Relaxed structures: Ag2TcI6

Sheets with different numbers of (0001) layers were taken from layered Ag2TcI6, stacked as in the bulk. Each sheet stands free in vacuum, and its atoms and in-plane lattice relaxed.

Ag2TcI6 (R-3), relaxed in rVV10:
{"group": "R-3", "cell": {"a": 7.396, "c": 18.542}, "sites": [["Ag", "6c", 0, 0, 0.327], ["I", "18f", 0.0098, 0.6998, 0.0854], ["Tc", "3a", 0, 0, 0]]}

A sheet of Ag2TcI6 (R-3), 1 layer, relaxed in r2SCAN+rVV10:
9
Lattice="7.2414 0 0 -3.6207 6.2713 0 0 0 16.1655" pbc="T T F"
I 2.215 0 6.513
I -1.107 1.918 6.513
I 2.513 4.353 6.513
Tc 0 0 8.083
Ag 3.621 2.09 8.083
Ag 0 4.181 8.083
I 5.027 0 9.652
I 1.107 1.918 9.652
I -2.513 4.353 9.652

A sheet of Ag2TcI6 (R-3), 1 layer, relaxed in rVV10:
9
Lattice="7.3604 0 0 -3.6802 6.3743 0 0 0 16.1655" pbc="T T F"
I 2.246 0 6.485
I -1.123 1.945 6.485
I 2.557 4.429 6.485
Tc 0 0 8.083
Ag 3.68 2.125 8.083
Ag 0 4.25 8.083
I 5.114 0 9.681
I 1.123 1.945 9.681
I -2.557 4.429 9.681

A sheet of Ag2TcI6 (R-3), 2 layers, relaxed in r2SCAN+rVV10:
18
Lattice="7.2483 0 0 -3.6241 6.2772 0 0 0 22.3464" pbc="T T F"
I -1.083 1.903 6.529
I 2.518 4.388 6.529
I -1.435 6.264 6.529
Ag 3.624 2.092 7.974
Ag 0 4.185 8.044
Tc 0 0 8.214
I 5.014 0.034 9.668
I 1.146 1.918 9.668
I 4.712 4.325 9.668
I -1.146 2.267 12.679
I 2.235 4.151 12.679
I -1.088 6.137 12.679
Tc 0 4.185 14.133
Ag 0 0 14.303
Ag 3.624 2.092 14.373
I 1.083 2.282 15.817
I -2.189 4.198 15.817
I 1.106 6.074 15.817

A sheet of Ag2TcI6 (R-3), 2 layers, relaxed in rVV10:
18
Lattice="7.3751 0 0 -3.6875 6.387 0 0 0 22.3464" pbc="T T F"
I -1.093 1.931 6.509
I 2.562 4.475 6.509
I -1.469 6.368 6.509
Ag 3.688 2.129 7.943
Ag 0 4.258 8.039
Tc 0 0 8.23
I 5.104 0.042 9.701
I 1.171 1.946 9.701
I 4.787 4.4 9.701
I -1.171 2.312 12.645
I 2.271 4.216 12.645
I -1.099 6.245 12.645
Tc 0 4.258 14.117
Ag 0 0 14.308
Ag 3.688 2.129 14.404
I 1.093 2.327 15.837
I -2.218 4.277 15.837
I 1.125 6.17 15.837
